Relaxed structures from a DFT study of interstitial C near the interface of SiO2 on 4H-SiC(1-100)

They can include metastable forms and reference structures, such as a clean host or a free molecule. Learned potentials proposed many of the starting structures, and made any amorphous part.

A periodic cell (C81H4O69Si112, charge -1, net moment 1 μB), relaxed in r2SCAN:
266
Lattice="12.3112 0 0 0 10.0772 0 -0.1149 0.7693 25.09" pbc="T T T"
C 4.613 7.199 0.143
Si 7.627 5.175 0.185
Si 4.537 5.284 0.163
C 7.763 7.08 0.201
C 1.5 7.193 0.234
H 3.048 10.04 0.161
Si 10.757 5.154 0.34
Si 1.488 5.303 0.309
C 10.746 7.045 0.361
C 6.081 4.584 1.047
Si 6.169 7.781 1.049
Si 6.105 2.7 1.13
Si 12.305 2.661 1.15
Si 3.038 2.791 1.12
C 9.161 4.551 1.117
Si 3.067 7.773 1.122
C 6.176 9.664 1.149
Si 9.193 2.707 1.217
C -0.003 4.547 1.164
C 3.046 4.685 1.174
Si 9.22 7.769 1.191
Si 12.288 7.771 1.173
C 3.054 9.641 1.185
C 12.243 9.65 1.181
C 9.201 9.664 1.167
Si 1.51 0.205 2.031
Si 4.602 0.214 2.015
C 1.538 2.098 2.02
C 4.562 2.112 1.998
Si 7.674 0.2 2.081
Si 10.732 0.198 2.087
C 7.642 2.096 2.057
C 10.752 2.092 2.06
C 6.157 7.127 2.843
Si 6.12 5.227 2.871
Si 9.19 5.223 2.908
Si 12.293 5.212 2.94
Si 3.059 5.262 2.938
C 3.067 7.15 2.905
C 9.216 7.12 2.937
C 12.295 7.114 2.929
Si 1.525 2.719 3.808
Si 4.583 2.722 3.795
Si 7.662 2.718 3.823
Si 10.752 2.715 3.827
C 1.526 4.608 3.823
C 4.597 4.612 3.798
C 7.654 4.606 3.791
C 10.736 4.603 3.804
Si 7.673 7.747 3.804
Si 10.757 7.744 3.828
Si 1.525 7.759 3.811
Si 4.614 7.764 3.777
C 1.512 9.647 3.806
C 7.678 9.636 3.834
C 10.746 9.633 3.84
C 4.606 9.653 3.793
Si -0.019 0.197 4.711
Si 3.059 0.197 4.691
Si 6.135 0.2 4.703
Si 9.213 0.194 4.727
C -0.017 2.094 4.695
C 3.055 2.093 4.691
C 6.123 2.094 4.685
C 9.21 2.092 4.706
Si 1.521 5.238 5.599
Si 4.604 5.239 5.581
Si 7.67 5.237 5.583
Si 10.746 5.236 5.59
C 1.527 7.133 5.586
C 4.61 7.136 5.559
C 7.677 7.13 5.575
C 10.757 7.128 5.594
Si -0.023 2.721 6.475
Si 3.055 2.718 6.469
Si 6.137 2.719 6.462
Si 9.219 2.72 6.489
C -0.023 4.609 6.466
C 3.065 4.609 6.481
C 6.133 4.606 6.462
C 9.211 4.608 6.473
Si -0.016 7.756 6.485
Si 3.07 7.754 6.471
Si 6.145 7.757 6.466
Si 9.217 7.755 6.481
C -0.017 9.644 6.479
C 3.059 9.644 6.466
C 6.142 9.646 6.47
C 9.222 9.645 6.49
C 4.599 2.091 7.325
C 1.51 2.093 7.351
C 7.674 2.097 7.353
C 10.765 2.101 7.379
Si 1.518 10.275 7.367
Si 4.601 10.273 7.35
Si 7.682 10.28 7.37
Si 10.763 10.283 7.383
Si 6.147 5.236 8.247
C 6.154 7.13 8.229
C 9.221 7.134 8.246
Si -0.033 5.237 8.253
Si 3.067 5.235 8.274
Si 9.22 5.235 8.272
C -0.017 7.133 8.255
C 3.074 7.13 8.252
Si 1.499 2.712 9.129
Si 4.607 2.717 9.087
Si 7.686 2.734 9.136
C 1.502 4.601 9.128
C 7.663 4.618 9.129
Si 4.633 7.744 9.129
Si 1.524 7.755 9.138
Si 7.688 7.756 9.142
C 1.515 9.643 9.143
C 4.609 9.63 9.113
C 7.692 9.647 9.134
Si 10.763 2.738 9.177
C 4.619 4.605 9.157
C 10.769 4.623 9.159
Si 10.75 7.76 9.152
C 10.77 9.653 9.152
C 3.065 2.06 9.923
C 6.121 2.087 9.966
C 9.218 2.101 10.015
Si 3.072 10.24 10.004
Si 6.144 10.278 9.995
Si 9.232 10.308 10.032
C 0.001 2.112 10.104
Si -0.015 10.286 10.072
Si 1.477 5.242 10.9
Si 7.729 5.23 10.946
C 1.527 7.136 10.913
C 4.67 7.122 10.908
C 7.694 7.148 10.915
C 10.735 7.153 10.93
Si 4.649 5.229 10.97
Si 10.692 5.241 10.998
Si 3.048 2.707 11.632
Si 6.086 2.678 11.731
C 3.03 4.598 11.719
Si 9.23 2.789 11.803
C 9.197 4.599 11.763
Si 3.119 7.707 11.757
Si -0.036 7.77 11.775
Si 6.187 7.809 11.802
Si 9.214 7.833 11.796
C 3.086 9.577 11.784
C 6.149 9.687 11.759
C 9.24 9.71 11.803
Si -0.007 2.766 11.935
C 6.187 4.562 11.884
C -0.044 4.659 11.908
C -0.015 9.632 11.863
C 4.526 2.1 12.626
C 7.641 2.126 12.623
C 1.623 2.037 12.667
C 10.746 2.098 12.71
Si 1.571 10.211 12.675
Si 4.605 10.281 12.655
Si 7.679 10.313 12.685
Si 10.762 10.307 12.771
O 3.28 6.938 13.214
O 12.207 7.125 13.283
Si 2.951 5.35 13.413
O 6.369 7.441 13.414
O 9.085 7.582 13.423
Si 6.913 4.472 13.634
Si 0.05 5.529 13.593
H 10.678 2.486 13.736
O 7.439 2.907 13.843
O 2.123 2.438 14.004
O 7.646 9.59 14.144
H 4.629 9.809 14.057
Si 3.753 2.768 14.173
O 1.534 5.279 14.154
O 1.72 9.66 14.197
O 3.868 4.393 14.324
C 8.205 5.645 14.331
Si 7.701 7.922 14.299
O 10.815 9.834 14.35
O 11.457 5.152 14.87
O 6.125 4.676 15.025
O 9.038 5.201 15.029
O 4.302 2.158 15.553
Si 1.732 8.962 15.648
O 2.769 7.703 15.764
O 7.613 7.829 15.934
Si 11.155 9.414 15.879
O 0.201 8.514 15.959
Si 11.347 4.725 16.418
O 11.011 3.136 16.468
Si 6.001 5.054 16.568
O 5.058 6.378 16.618
O 9.93 8.673 16.608
O 2.239 10.075 16.732
O 11.477 0.63 16.786
Si 3.934 7.486 16.887
Si 4.173 2.817 17.027
O 2.907 3.817 17.085
O 0.47 4.943 17.179
O 7.457 5.222 17.189
Si 8.464 8.354 17.225
O 4.561 8.987 17.166
O 10.226 5.482 17.297
O 5.41 3.777 17.383
Si 11.655 2.044 17.469
O 0.891 2.414 17.768
Si 3.503 10.107 17.753
Si 1.512 3.912 17.864
O 4.081 1.52 17.994
Si 8.783 5.533 18.027
O 7.747 9.65 17.956
O 3.152 7.069 18.254
O 8.597 7.143 18.34
O 10.967 2.139 18.927
O 8.805 4.367 19.181
O 3.066 9.555 19.218
O 1.815 4.321 19.4
Si 7.995 10.193 19.491
Si 3.274 7.983 19.585
O 9.569 9.773 19.608
O 7.861 1.77 19.802
O 4.78 7.773 20.132
Si 8.52 3.237 20.334
O 11.673 8.14 20.365
Si 11.245 2.155 20.523
O 2.069 7.552 20.543
O 6.991 9.297 20.462
Si 10.65 9.366 20.734
Si 1.184 4.321 20.883
O 0.174 3.064 21.007
Si 6.082 8.052 21.047
O 11.513 10.711 21.03
O 9.876 2.787 21.11
O 0.349 5.709 21.089
Si 0.576 7.316 21.103
O 6.9 6.654 21.223
O 7.75 4.157 21.471
O 9.647 8.985 21.937
O 2.418 4.126 21.951
Si 7.774 5.641 22.158
O 9.213 6.431 22.336
O 5.472 8.33 22.513
O 0.587 7.892 22.601
Si 9.35 7.896 23.059
O 2.93 8.967 23.104
Si 2.743 4.509 23.488
Si 1.402 8.796 23.644
Si 4.47 8.93 23.604
O 4.097 5.42 23.741
O 7.293 5.482 23.712
O 0.771 10.313 23.673
O 4.972 10.494 23.723
O 7.651 0.909 23.847
O 10.499 0.883 23.877
O 1.463 5.431 23.899
O 7.975 8.248 23.893
H 10.7 5.509 24.019
O 10.627 8.136 24.034
Si 6.174 1.122 24.545
Si 11.988 1.049 24.555
Si 9.075 1.216 24.59
O 2.864 3.264 24.563
O 5.961 2.733 24.738
O -0.086 2.668 24.755
O 9.084 2.839 24.803

A periodic cell (C81H4O69Si112, charge +2), relaxed in HSE06:
266
Lattice="12.3112 0 0 0 10.0772 0 -0.1149 0.7693 25.09" pbc="T T T"
Si 7.618 5.167 0.195
Si 4.527 5.274 0.184
C 7.759 7.07 0.212
C 4.6 7.185 0.179
H 3.033 10.014 0.183
Si 1.478 5.286 0.322
C 1.487 7.175 0.257
Si 10.744 5.138 0.355
C 10.737 7.029 0.379
Si 6.095 2.683 1.141
Si 3.026 2.777 1.12
C 9.148 4.534 1.135
C 6.073 4.569 1.063
Si 3.053 7.752 1.14
Si 6.163 7.764 1.061
Si 12.291 2.641 1.16
Si 9.182 2.689 1.23
C 12.296 4.526 1.179
C 3.034 4.668 1.192
Si 9.211 7.75 1.206
Si 12.276 7.751 1.189
C 3.041 9.62 1.208
C 6.166 9.647 1.17
C 9.189 9.645 1.191
C 12.23 9.629 1.205
Si 1.495 0.185 2.039
Si 4.592 0.194 2.02
C 1.526 2.076 2.03
C 4.549 2.092 2.006
Si 7.663 0.181 2.09
Si 10.719 0.177 2.096
C 7.631 2.076 2.073
C 10.739 2.071 2.076
Si 3.046 5.239 2.946
Si 6.111 5.206 2.872
Si 9.178 5.201 2.91
Si 12.278 5.189 2.942
C 3.052 7.126 2.929
C 6.149 7.105 2.861
C 12.282 7.088 2.95
C 9.206 7.095 2.956
Si 1.509 2.693 3.802
Si 4.57 2.697 3.787
Si 7.651 2.694 3.822
Si 10.738 2.691 3.827
C 1.508 4.581 3.834
C 4.589 4.587 3.808
C 7.644 4.581 3.804
C 10.722 4.577 3.818
Si 1.51 7.734 3.815
Si 4.605 7.74 3.775
Si 7.663 7.723 3.804
Si 10.745 7.719 3.83
C 1.496 9.621 3.823
C 4.595 9.628 3.807
C 7.668 9.611 3.85
C 10.732 9.607 3.857
Si 3.044 0.17 4.682
Si 6.124 0.174 4.696
Si 9.202 0.168 4.725
Si 12.275 0.17 4.71
C 3.04 2.064 4.687
C 6.113 2.067 4.688
C 9.199 2.065 4.718
C 12.277 2.065 4.706
Si 1.502 5.211 5.59
Si 4.593 5.213 5.571
Si 7.661 5.212 5.572
Si 10.731 5.21 5.583
C 1.508 7.104 5.602
C 4.6 7.108 5.571
C 7.668 7.102 5.588
C 10.742 7.098 5.61
Si 3.036 2.687 6.441
Si 6.125 2.688 6.441
Si 9.207 2.687 6.478
Si 12.271 2.686 6.465
C 3.049 4.577 6.471
C 6.132 4.575 6.47
C 9.198 4.577 6.489
C 12.265 4.575 6.479
Si 3.056 7.726 6.456
Si 6.135 7.73 6.453
Si 9.204 7.726 6.474
Si 12.278 7.726 6.48
C 3.041 9.613 6.469
C 6.132 9.617 6.478
C 9.21 9.613 6.504
C 12.273 9.612 6.494
C 1.491 2.057 7.34
C 4.583 2.058 7.3
Si 4.583 10.243 7.324
C 7.666 2.064 7.353
C 10.743 2.065 7.398
Si 1.5 10.241 7.352
Si 7.672 10.244 7.358
Si 10.746 10.243 7.385
Si 3.046 5.207 8.23
Si 6.133 5.212 8.221
Si 12.27 5.207 8.236
C 6.148 7.1 8.234
Si 9.207 5.212 8.253
C -0.039 7.098 8.273
C 3.059 7.098 8.25
C 9.209 7.1 8.267
Si 4.579 2.682 9.029
Si 1.482 2.669 9.091
Si 7.666 2.69 9.102
C 1.49 4.562 9.114
C 4.602 4.571 9.113
Si 1.513 7.722 9.122
Si 4.618 7.722 9.099
Si 7.673 7.724 9.131
C 1.492 9.604 9.143
C 4.591 9.6 9.099
C 7.685 9.613 9.147
Si 10.755 2.68 9.171
C 7.665 4.582 9.162
C 10.742 4.576 9.182
Si 10.734 7.727 9.154
C 10.746 9.617 9.185
C 3.049 2.018 9.878
C 6.102 2.049 9.909
Si 3.052 10.199 9.975
Si 6.122 10.239 9.956
C -0.013 2.061 10.096
C 9.184 2.081 10.055
Si -0.026 10.233 10.077
Si 9.211 10.259 10.056
Si 1.48 5.21 10.856
Si 4.614 5.222 10.862
Si 7.651 5.222 10.906
Si 10.771 5.224 10.926
C 1.521 7.095 10.907
C 4.664 7.105 10.887
C 7.68 7.094 10.944
C 10.713 7.095 10.973
Si 6.052 2.635 11.622
Si 3.029 2.662 11.558
O 9.199 4.518 11.588
C 3.04 4.551 11.673
Si 3.111 7.676 11.732
C 6.143 9.673 11.73
Si 9.19 2.701 11.81
C 6.144 4.543 11.824
Si -0.013 7.71 11.809
Si 6.155 7.799 11.819
Si 9.182 7.787 11.833
C 3.062 9.539 11.767
Si -0.008 2.713 11.887
C -0.049 4.598 11.89
C -0.035 9.59 11.897
C 9.205 9.687 11.865
C 4.52 2.033 12.528
C 1.622 2.026 12.629
C 7.552 2.213 12.648
Si 4.584 10.223 12.605
C 10.718 2.121 12.706
Si 1.565 10.187 12.686
Si 7.623 10.346 12.677
Si 10.752 10.291 12.814
O 3.334 6.888 13.186
Si 3.067 5.305 13.335
O 0.019 6.983 13.285
O 6.241 7.545 13.467
Si 0.184 5.386 13.6
C 8.919 7.319 13.592
H 10.703 2.495 13.739
Si 6.167 4.323 13.654
O 7.127 2.967 13.827
O 2.157 2.503 13.913
H 4.616 9.826 14.027
Si 3.784 2.63 14.071
O 4.31 4.319 14.062
O 1.701 5.13 14.149
O 1.746 9.724 14.218
O 7.522 9.736 14.18
Si 7.467 8.116 14.43
O 10.824 9.886 14.396
C 9.854 7.168 14.465
O 11.518 4.833 14.748
O 6.561 5.196 14.904
O 10.634 7.088 15.302
O 4.255 2.138 15.487
Si 1.754 9.047 15.694
O 2.78 7.781 15.76
O 7.526 7.938 16.032
O 0.233 8.587 15.983
Si 11.177 9.483 15.957
Si 11.366 4.612 16.371
O 11.057 3.039 16.484
Si 6.091 5.241 16.48
O 5.028 6.45 16.515
O 9.826 9 16.679
O 2.304 10.165 16.736
O 11.657 0.636 16.845
Si 4.202 2.882 16.945
Si 3.948 7.585 16.884
O 5.488 3.833 16.983
O 2.951 3.892 17.046
O 0.464 4.938 17.124
O 10.124 5.348 17.073
O 4.61 9.071 17.113
O 7.441 5.347 17.271
Si 8.447 8.464 17.324
Si 11.75 2.04 17.545
Si 3.582 10.195 17.747
O 0.976 2.465 17.793
O 4.182 1.615 17.934
Si 1.555 3.97 17.863
Si 8.834 5.558 18.028
O 7.663 9.673 18.089
O 3.214 7.174 18.26
O 8.762 7.181 18.302
O 11.038 2.15 18.969
O 8.869 4.41 19.177
O 3.167 9.659 19.208
O 1.856 4.403 19.377
Si 3.316 8.086 19.605
Si 7.979 10.257 19.605
O 9.552 9.834 19.673
O 7.869 1.839 19.849
O 4.805 7.849 20.165
Si 8.552 3.296 20.357
O 11.681 8.213 20.375
O 2.067 7.69 20.508
Si 11.282 2.206 20.571
O 6.99 9.373 20.584
Si 10.653 9.42 20.784
Si 1.224 4.385 20.874
O 0.219 3.127 20.996
O 0.401 5.778 21.04
O 11.511 0.689 21.093
O 9.914 2.862 21.118
Si 0.594 7.387 21.09
Si 6.09 8.099 21.114
O 6.918 6.707 21.242
O 7.761 4.217 21.455
O 2.446 4.176 21.944
O 9.666 9.001 21.98
Si 7.776 5.681 22.176
O 9.219 6.449 22.364
O 0.599 7.898 22.607
O 5.463 8.312 22.576
Si 9.362 7.905 23.09
O 2.922 8.967 23.146
Si 2.746 4.514 23.497
Si 4.455 8.927 23.645
O 7.291 5.49 23.723
Si 1.394 8.791 23.668
O 0.761 10.302 23.707
O 4.093 5.42 23.768
O 4.958 10.487 23.758
O 7.64 0.894 23.875
O 10.486 0.866 23.911
O 1.457 5.418 23.917
O 7.991 8.245 23.936
H 10.68 5.494 24.034
O 10.636 8.12 24.071
Si 11.973 1.032 24.577
Si 6.167 1.111 24.562
Si 9.062 1.201 24.612
O 2.857 3.263 24.568
O -0.101 2.647 24.778
O 5.956 2.718 24.758
O 9.073 2.82 24.825

A periodic cell (C81H4O69Si112, charge +1, net moment 1 μB), relaxed in HSE06:
266
Lattice="12.3112 0 0 0 10.0772 0 -0.1149 0.7693 25.09" pbc="T T T"
Si 7.638 5.178 0.195
Si 4.545 5.282 0.166
C 7.777 7.082 0.211
C 4.624 7.196 0.163
H 3.064 10.03 0.178
Si 1.5 5.3 0.319
C 1.512 7.189 0.257
Si 10.768 5.152 0.356
C 10.757 7.044 0.376
Si 6.118 2.695 1.141
Si 3.05 2.79 1.112
C 9.17 4.547 1.131
C 6.092 4.58 1.055
Si 3.081 7.765 1.136
Si 6.184 7.775 1.061
Si 0.006 2.655 1.163
Si 9.205 2.703 1.232
C 0.009 4.541 1.177
C 3.059 4.681 1.181
Si 9.232 7.763 1.208
Si 12.299 7.766 1.188
C 3.069 9.634 1.202
C 12.256 9.645 1.202
C 6.189 9.658 1.168
C 9.213 9.659 1.19
Si 1.525 0.199 2.038
Si 4.617 0.208 2.024
C 1.556 2.091 2.026
C 4.572 2.106 2.004
Si 7.686 0.194 2.093
Si 10.745 0.192 2.098
C 7.654 2.09 2.073
C 10.765 2.086 2.074
Si -0.001 5.204 2.944
Si 6.135 5.22 2.871
Si 9.204 5.216 2.913
Si 3.077 5.253 2.94
C 0 7.104 2.945
C 3.086 7.14 2.919
C 6.174 7.119 2.856
C 9.231 7.111 2.955
Si 1.546 2.709 3.805
Si 4.598 2.713 3.793
Si 7.676 2.709 3.827
Si 10.768 2.707 3.829
C 1.546 4.597 3.828
C 4.615 4.603 3.806
C 7.668 4.597 3.801
C 10.752 4.593 3.811
Si 7.687 7.738 3.808
Si 10.773 7.735 3.831
Si 1.546 7.75 3.81
Si 4.634 7.755 3.78
C 1.532 9.638 3.817
C 4.624 9.643 3.806
C 7.693 9.626 3.849
C 10.762 9.623 3.854
Si 0 0.188 4.706
Si 3.078 0.187 4.692
Si 6.151 0.19 4.706
Si 9.229 0.184 4.726
C 0.002 2.082 4.696
C 3.075 2.083 4.698
C 6.138 2.083 4.694
C 9.225 2.081 4.714
Si 1.548 5.227 5.591
Si 4.624 5.229 5.578
Si 7.686 5.227 5.578
Si 10.767 5.226 5.582
C 1.554 7.121 5.587
C 4.634 7.125 5.57
C 7.694 7.119 5.586
C 10.776 7.117 5.604
Si 0.003 2.706 6.46
Si 3.078 2.706 6.464
Si 6.154 2.706 6.459
Si 9.237 2.706 6.481
C 0.001 4.593 6.458
C 3.091 4.597 6.488
C 6.154 4.594 6.473
C 9.229 4.595 6.473
Si 0.014 7.745 6.463
Si 3.095 7.743 6.465
Si 6.165 7.746 6.468
Si 9.232 7.744 6.472
C 0.006 9.632 6.481
C 3.082 9.632 6.475
C 6.16 9.634 6.483
C 9.239 9.632 6.498
C 1.532 2.079 7.348
C 4.622 2.08 7.337
C 7.694 2.083 7.359
C 10.786 2.085 7.37
Si 1.541 10.263 7.359
Si 4.62 10.262 7.353
Si 7.7 10.265 7.363
Si 10.785 10.27 7.365
Si 0.01 5.223 8.219
Si 6.159 5.223 8.24
Si 9.243 5.224 8.246
C 0.023 7.116 8.232
C 6.176 7.115 8.249
Si 3.095 5.222 8.268
C 3.104 7.117 8.255
C 9.238 7.12 8.255
Si 1.527 2.695 9.111
Si 4.628 2.704 9.088
Si 7.703 2.709 9.124
Si 10.799 2.705 9.147
C 1.53 4.586 9.123
C 7.691 4.6 9.128
C 10.798 4.594 9.12
Si 1.555 7.743 9.12
Si 4.65 7.734 9.131
Si 7.702 7.745 9.139
Si 10.799 7.751 9.089
C 1.539 9.628 9.144
C 4.631 9.619 9.13
C 7.709 9.63 9.146
C 10.796 9.638 9.144
C 4.648 4.593 9.18
C 3.088 2.046 9.921
C 6.149 2.08 9.985
C 9.245 2.068 10.002
Si 3.089 10.227 10.008
Si 6.163 10.272 9.995
Si 9.257 10.27 10.012
C 0.025 2.092 10.087
Si 0.013 10.268 10.058
Si 1.516 5.23 10.881
Si 7.701 5.224 10.902
Si 10.808 5.237 10.894
C 1.56 7.121 10.898
C 4.687 7.114 10.924
C 10.807 7.136 10.852
Si 4.663 5.221 10.984
C 7.709 7.134 10.975
Si 3.064 2.696 11.619
C 9.26 4.514 11.552
Si 6.108 2.667 11.745
C 3.049 4.585 11.732
Si 9.308 7.812 11.662
Si 9.269 2.684 11.774
Si 3.126 7.693 11.768
Si 0.017 7.753 11.752
Si 6.161 7.827 11.821
C 3.101 9.566 11.803
C 6.17 9.693 11.777
C 9.264 9.662 11.822
Si 0.026 2.741 11.896
C -0.016 4.638 11.877
C 6.236 4.558 11.921
C 0.006 9.613 11.856
C 4.543 2.104 12.627
C 1.641 2.029 12.655
C 7.676 2.128 12.652
C 10.78 2.074 12.692
Si 1.579 10.201 12.689
Si 4.608 10.292 12.661
Si 7.702 10.293 12.68
Si 10.799 10.283 12.764
O 3.241 6.918 13.224
O 12.235 7.09 13.249
O 9.511 7.203 13.273
Si 2.926 5.332 13.432
O 6.159 7.518 13.488
Si 0.036 5.494 13.567
H 10.714 2.453 13.72
Si 6.942 4.468 13.675
O 7.562 2.954 13.849
O 8.323 5.5 13.819
C 8.512 6.747 13.918
O 2.121 2.456 13.963
H 4.653 9.842 14.07
Si 3.741 2.774 14.163
O 1.5 5.222 14.165
O 7.69 9.557 14.155
O 1.66 9.663 14.218
O 3.891 4.398 14.325
O 10.753 9.837 14.336
Si 7.27 8.056 14.568
O 11.308 5.089 14.749
O 6.21 4.837 15.012
O 4.256 2.154 15.54
Si 1.608 8.976 15.68
O 2.608 7.694 15.806
Si 11.012 9.424 15.885
O 0.064 8.544 15.966
O 7.225 7.973 16.158
Si 11.218 4.684 16.326
O 10.88 3.102 16.427
O 4.904 6.39 16.538
O 9.703 8.666 16.46
Si 5.894 5.112 16.565
O 11.267 0.612 16.836
O 2.111 10.08 16.764
Si 3.807 7.506 16.896
Si 4.064 2.834 17.003
O 2.788 3.82 17.031
O 9.987 5.473 17.005
O 0.312 4.925 17.12
O 4.441 9.012 17.107
O 7.323 5.314 17.223
O 5.306 3.806 17.305
Si 8.337 8.419 17.313
Si 11.535 2.043 17.468
O 0.782 2.412 17.675
Si 3.406 10.127 17.749
Si 1.39 3.91 17.816
O 3.977 1.546 17.966
Si 8.7 5.556 17.994
O 7.706 9.729 18.041
O 3.126 7.092 18.3
O 8.586 7.165 18.337
O 10.923 2.197 18.943
O 8.802 4.395 19.129
O 3.034 9.582 19.223
O 1.708 4.324 19.341
Si 3.269 8.025 19.621
Si 7.98 10.26 19.581
O 9.545 9.802 19.654
O 7.852 1.832 19.84
O 4.787 7.842 20.132
Si 8.513 3.302 20.336
O 11.683 8.2 20.39
Si 11.223 2.211 20.541
O 6.977 9.362 20.529
O 2.074 7.601 20.584
Si 10.646 9.408 20.772
Si 1.164 4.359 20.869
O 11.483 0.694 21.042
O 0.158 3.106 21.018
O 9.867 2.873 21.114
O 0.348 5.755 21.064
Si 0.577 7.358 21.125
Si 6.071 8.1 21.08
O 6.902 6.712 21.233
O 7.735 4.234 21.436
O 2.41 4.174 21.926
O 9.66 9.013 21.977
Si 7.768 5.695 22.168
O 9.211 6.464 22.346
O 5.454 8.338 22.539
O 0.587 7.901 22.631
Si 9.357 7.915 23.086
O 2.931 8.984 23.14
Si 2.744 4.523 23.478
Si 4.467 8.943 23.635
O 4.098 5.429 23.746
O 7.301 5.503 23.719
Si 1.406 8.802 23.67
O 0.773 10.313 23.698
O 4.982 10.499 23.752
O 7.663 0.908 23.872
O 10.507 0.883 23.907
O 1.468 5.436 23.91
O 7.985 8.252 23.927
H 10.701 5.513 24.033
O 10.629 8.131 24.066
Si 11.994 1.048 24.577
Si 6.189 1.122 24.564
Si 9.084 1.216 24.614
O 2.869 3.278 24.555
O -0.077 2.663 24.776
O 5.978 2.729 24.756
O 9.094 2.835 24.824
